Relaxed surfaces of Te7Ag (C2)

Miller indices refer to the conventional cell with roughly a = 7.7 Å, b = 4.6 Å, c = 29.4 Å, beta = 95.2°. A slab's termination, or an adsorbate's site, needn't be the most stable one. Unless it was free, the lattice is the bulk crystal's, which may come from another functional.

A (20-1) slab (6 Ag and 42 Te atoms), relaxed in r2SCAN+rVV10:
48
Lattice="4.6159 0 0 -2.3079 29.3479 0 0 0 24.779" pbc="T T F"
Te -0.47 7.08 7.236
Te -0.272 13.065 7.184
Te 4.152 1.206 7.518
Te 1.877 24.675 7.769
Te 1.896 18.839 7.919
Te 1.25 9.098 8.152
Ag 2.039 14.088 8.256
Te 1.237 3.236 8.381
Te -1.049 26.708 8.636
Te -1.02 20.835 8.856
Te -0.552 11.039 9.111
Ag -0.256 15.373 9.105
Te 4.055 5.227 9.318
Te 1.767 28.693 9.601
Te 2.096 16.787 9.811
Te 1.77 22.823 9.856
Te 1.718 7.272 11.074
Te 1.972 13.204 11.127
Te 1.753 1.376 11.338
Te -0.554 24.836 11.594
Te -0.57 19.044 11.654
Ag -0.35 14.42 12.039
Te 3.508 9.253 12.062
Te 3.546 3.377 12.261
Te 1.24 26.832 12.52
Ag 1.959 15.789 12.74
Te 1.204 20.956 12.716
Te 1.733 11.165 13.124
Te 1.75 5.373 13.185
Te -0.554 28.833 13.443
Te -0.334 17.005 13.652
Te -0.586 22.937 13.705
Te -0.541 7.386 14.922
Te -0.221 13.421 14.967
Te 4.071 1.516 15.179
Te 1.747 24.981 15.462
Ag 2.044 14.834 15.674
Te 1.756 19.17 15.665
Te 1.284 9.374 15.922
Te 1.254 3.501 16.145
Te -1.071 26.972 16.4
Ag -0.276 16.12 16.522
Te -1.058 21.109 16.627
Te -0.414 11.37 16.86
Te 4.18 5.533 17.01
Te 1.842 29.002 17.262
Te 1.839 23.128 17.543
Te 2.029 17.144 17.594

A (10-1) slab (6 Ag and 42 Te atoms), relaxed in r2SCAN+rVV10 with the first 19 atoms held:
48
Lattice="4.6159 0 0 0 29.7408 0 0 0 26.1836" pbc="T T F"
Te 1.739 2.715 10.993
Te 1.789 12.67 11.398
Te 4.409 18.492 11.371
Te 3.527 4.817 11.655
Te 1.742 26.66 12.025
Te 1.742 6.915 12.323
Te 3.527 28.758 12.693
Te 1.789 20.905 12.95
Te 4.409 15.082 12.977
Te 1.739 1.119 13.355
Ag 2.077 16.428 13.71
Te 3.566 22.966 13.696
Te 4.069 9.156 13.757
Te 1.258 11.248 14.444
Ag 4.385 17.786 14.431
Te 1.761 25.058 14.383
Te 4.047 3.354 14.786
Te 4.097 13.309 15.191
Te 2.101 19.131 15.164
Te 4.162 1.881 7.194
Te 1.233 4.035 7.884
Te 4.194 25.938 8.273
Te 4.052 5.949 8.646
Te 1.279 28.057 8.87
Te 2.059 14.476 9.175
Te 4.235 20.268 9.214
Te 4.086 0.398 9.542
Te 1.329 22.352 9.901
Te 1.813 8.491 9.977
Ag 4.365 15.638 10.074
Te 3.549 10.616 10.627
Te 4.1 24.422 10.614
Ag 2.065 17.016 10.758
Te 1.176 5.488 15.443
Te 4.095 27.306 15.815
Te 3.999 7.644 16.129
Te 1.279 29.418 16.48
Te 2.129 15.769 16.846
Te 4.132 21.558 16.825
Te 4.175 1.767 17.089
Ag 4.405 17.219 17.418
Te 1.299 23.626 17.528
Te 1.939 9.786 17.692
Te 3.805 11.775 18.097
Ag 2.087 18.591 18.108
Te 4.202 25.754 18.136
Te 2.111 13.926 18.923
Te 4.393 19.777 19.003

A (10-2) slab (6 Ag and 42 Te atoms), relaxed in r2SCAN+rVV10:
48
Lattice="4.6159 0 0 0 31.9329 0 0 0 25.4462" pbc="T T F"
Te 4.477 18.638 7.193
Te 4.273 22.96 7.434
Te 1.569 20.965 7.473
Te 1.635 25.33 8.538
Te 2.121 13.001 8.594
Te 3.388 27.623 8.845
Ag 4.43 14.321 9.268
Te 1.613 29.717 9.266
Ag 2.135 15.818 9.541
Te 3.958 0.485 9.717
Te 4.476 17.37 9.654
Te 1.065 2.727 9.905
Te 3.872 4.829 10.249
Te 1.828 20.181 10.529
Te 1.735 7.493 10.783
Te 3.534 9.672 10.904
Te 3.602 22.286 11.005
Te 1.766 11.846 11.182
Te 1.723 24.427 11.219
Te 3.937 26.886 11.975
Te 4.355 14.548 12.223
Te 1.248 29.178 12.199
Te 3.946 31.48 12.378
Ag 2.037 15.977 12.614
Ag 4.345 17.477 12.832
Te 1.638 1.975 13.069
Te 3.556 4.277 13.247
Te 2.047 18.907 13.224
Te 1.629 6.569 13.471
Te 4.031 9.028 14.227
Te 4.074 21.609 14.264
Te 1.294 11.169 14.441
Te 1.226 23.783 14.542
Te 4.043 25.961 14.663
Te 4.136 13.273 14.917
Te 1.564 28.626 15.197
Te 3.373 30.727 15.541
Te 1.65 1.037 15.73
Te 2.168 16.085 15.792
Ag 4.443 17.637 15.906
Te 3.921 3.737 16.181
Ag 2.122 19.133 16.178
Te 1.08 5.832 16.601
Te 3.943 8.124 16.909
Te 4.429 20.453 16.853
Te 1.965 10.495 18.012
Te 3.877 12.489 17.973
Te 2.169 14.817 18.253

A (31-1) slab (10 Ag and 70 Te atoms), relaxed in r2SCAN+rVV10 with the first 32 atoms held:
80
Lattice="7.9204 0 0 -2.5492 29.328 0 0 0 25.432" pbc="T T F"
Te 5.415 2.88 11.228
Te 1.184 16.413 11.232
Te 2.836 26.316 11.248
Te 3.365 4.838 11.253
Te 5.462 8.758 11.257
Te 3.385 10.666 11.347
Te 2.857 20.438 11.258
Te 0.781 22.386 11.288
Te 0.787 28.279 11.267
Ag 3.64 15.206 11.508
Te 0.453 0.915 11.715
Te 0.496 6.807 11.715
Te 5.862 18.527 11.683
Te 5.8 24.356 11.731
Ag 6.112 13.985 11.803
Te 0.69 12.779 12.101
Te 1.529 2.867 13.47
Te 7.4 4.825 13.495
Te 1.576 8.746 13.498
Te 5.219 16.4 13.474
Te -1.028 20.425 13.499
Te 4.816 22.374 13.53
Te -1.049 26.304 13.49
Te 4.822 28.266 13.508
Te -0.501 10.654 13.588
Ag -0.246 15.194 13.749
Te 1.977 18.515 13.924
Te 4.488 0.902 13.956
Te 4.531 6.795 13.956
Ag 2.227 13.973 14.044
Te 1.915 24.343 13.973
Te 4.725 12.766 14.343
Te 5.979 18.482 7.158
Te 0.434 0.909 7.377
Te 0.504 6.79 7.374
Te -2.115 24.336 7.362
Te 0.609 12.738 7.545
Ag 6.428 14.264 8.061
Te 4.65 16.31 8.34
Te 1.469 2.876 9.031
Te 7.352 4.848 9.031
Te -1.151 20.397 8.993
Te 4.715 22.377 8.986
Te -1.1 26.308 9.023
Te 4.767 28.27 9.028
Te 1.447 8.789 9.068
Te -0.588 10.7 9.053
Te 4.384 0.907 9.538
Te 4.412 6.81 9.536
Te 1.773 18.56 9.526
Ag 1.842 14.069 9.619
Te 1.806 24.346 9.557
Te 4.482 12.855 9.856
Ag -1.219 16.208 10.053
Ag -0.712 12.788 15.464
Te 1.491 16.312 15.657
Te 0.882 22.388 15.739
Te 0.91 28.293 15.742
Te 5.496 2.833 15.755
Te 3.521 4.842 15.75
Te 5.519 8.707 15.775
Te 2.92 20.402 15.759
Te 2.89 26.286 15.769
Te 3.543 10.676 15.932
Ag 4.175 15.006 15.942
Te 0.598 6.78 16.01
Te 0.513 0.91 16.051
Te -2.116 24.371 16.091
Te 5.816 18.505 16.24
Ag -0.713 15.03 17.07
Te 1.257 12.97 17.284
Te 1.514 2.854 17.848
Te -0.341 4.862 17.862
Te 1.725 8.62 17.882
Te -1.235 20.504 17.948
Te 4.779 22.482 17.912
Te -1.137 26.314 17.884
Te 4.924 28.321 17.887
Te 5.166 16.467 18.05
Te -0.031 10.685 18.288

A (100) slab (6 Ag and 42 Te atoms), relaxed in r2SCAN+rVV10 with the first 18 atoms held:
48
Lattice="4.6159 0 0 0 29.4563 0 0 0 26.9827" pbc="T T F"
Te 1.739 -0.003 11.525
Te 3.566 19.588 11.693
Te 1.761 5.869 12.025
Te 2.101 15.505 12.124
Te 3.527 25.443 12.216
Te 3.527 1.858 12.705
Te 2.101 11.796 12.797
Te 1.761 21.432 12.896
Te 3.566 7.713 13.228
Te 1.739 27.303 13.396
Te 1.742 3.713 13.892
Ag 4.385 12.908 13.852
Te 4.097 17.429 14.271
Te 1.789 9.512 14.48
Ag 2.077 14.034 14.898
Te 4.05 23.228 14.859
Te 4.047 29.094 15.354
Te 1.258 19.228 15.523
Te 4.198 23.985 7.42
Te 4.189 0.307 7.794
Te 4.191 6.199 8.214
Te 1.391 25.836 8.493
Te 1.28 2.228 8.854
Te 4.357 12.203 8.938
Te 4.278 21.901 9.177
Te 1.297 8.092 9.353
Te 4.128 27.687 9.677
Te 4.099 4.089 10.043
Ag 2.05 13.105 10.118
Te 1.848 17.762 10.478
Te 4.127 9.903 10.565
Te 1.627 23.54 10.979
Ag 4.37 14.251 11.148
Te 4.081 5.482 15.822
Te 4.39 15.134 15.947
Te 1.228 25.076 16.069
Te 1.244 1.485 16.562
Te 4.339 11.415 16.646
Te 4.122 21.081 16.709
Te 1.309 7.315 17.049
Te 4.152 26.987 17.189
Ag 1.991 12.638 17.615
Te 4.176 3.399 17.674
Te 2.006 16.943 18.222
Te 4.226 9.145 18.27
Ag 4.284 13.807 18.606
Te 4.035 18.283 19.301
Te 1.966 14.626 19.849

A (100) slab (6 Ag and 42 Te atoms), relaxed in r2SCAN+rVV10 with the first 18 atoms held:
48
Lattice="4.6159 0 0 0 29.4563 0 0 0 26.9827" pbc="T T F"
Te 1.739 -0.003 11.525
Te 3.566 19.588 11.693
Te 1.761 5.869 12.025
Te 2.101 15.505 12.124
Te 3.527 25.443 12.216
Te 3.527 1.858 12.705
Te 2.101 11.796 12.797
Te 1.761 21.432 12.896
Te 3.566 7.713 13.228
Te 1.739 27.303 13.396
Te 1.742 3.713 13.892
Ag 4.385 12.908 13.852
Te 4.097 17.429 14.271
Te 1.789 9.512 14.48
Ag 2.077 14.034 14.898
Te 4.05 23.228 14.859
Te 4.047 29.094 15.354
Te 1.258 19.228 15.523
Te 4.218 23.943 7.415
Te 4.197 0.29 7.788
Te 4.191 6.192 8.212
Te 1.384 25.815 8.491
Te 1.28 2.216 8.85
Te 4.357 12.205 8.935
Te 4.322 21.849 9.156
Te 1.301 8.086 9.347
Te 4.134 27.672 9.674
Te 4.105 4.079 10.04
Ag 2.051 13.102 10.118
Te 1.842 17.762 10.48
Te 4.131 9.901 10.554
Te 1.631 23.536 10.983
Ag 4.37 14.246 11.15
Te 4.072 5.486 15.832
Te 4.391 15.126 15.945
Te 1.224 25.078 16.074
Te 1.246 1.487 16.557
Te 4.307 11.416 16.664
Te 4.125 21.084 16.705
Te 1.304 7.316 17.056
Te 4.149 26.989 17.191
Ag 1.961 12.643 17.616
Te 4.176 3.398 17.677
Te 4.217 9.142 18.285
Te 1.971 16.961 18.252
Ag 4.254 13.818 18.605
Te 4.118 18.207 19.314
Te 1.938 14.628 19.862
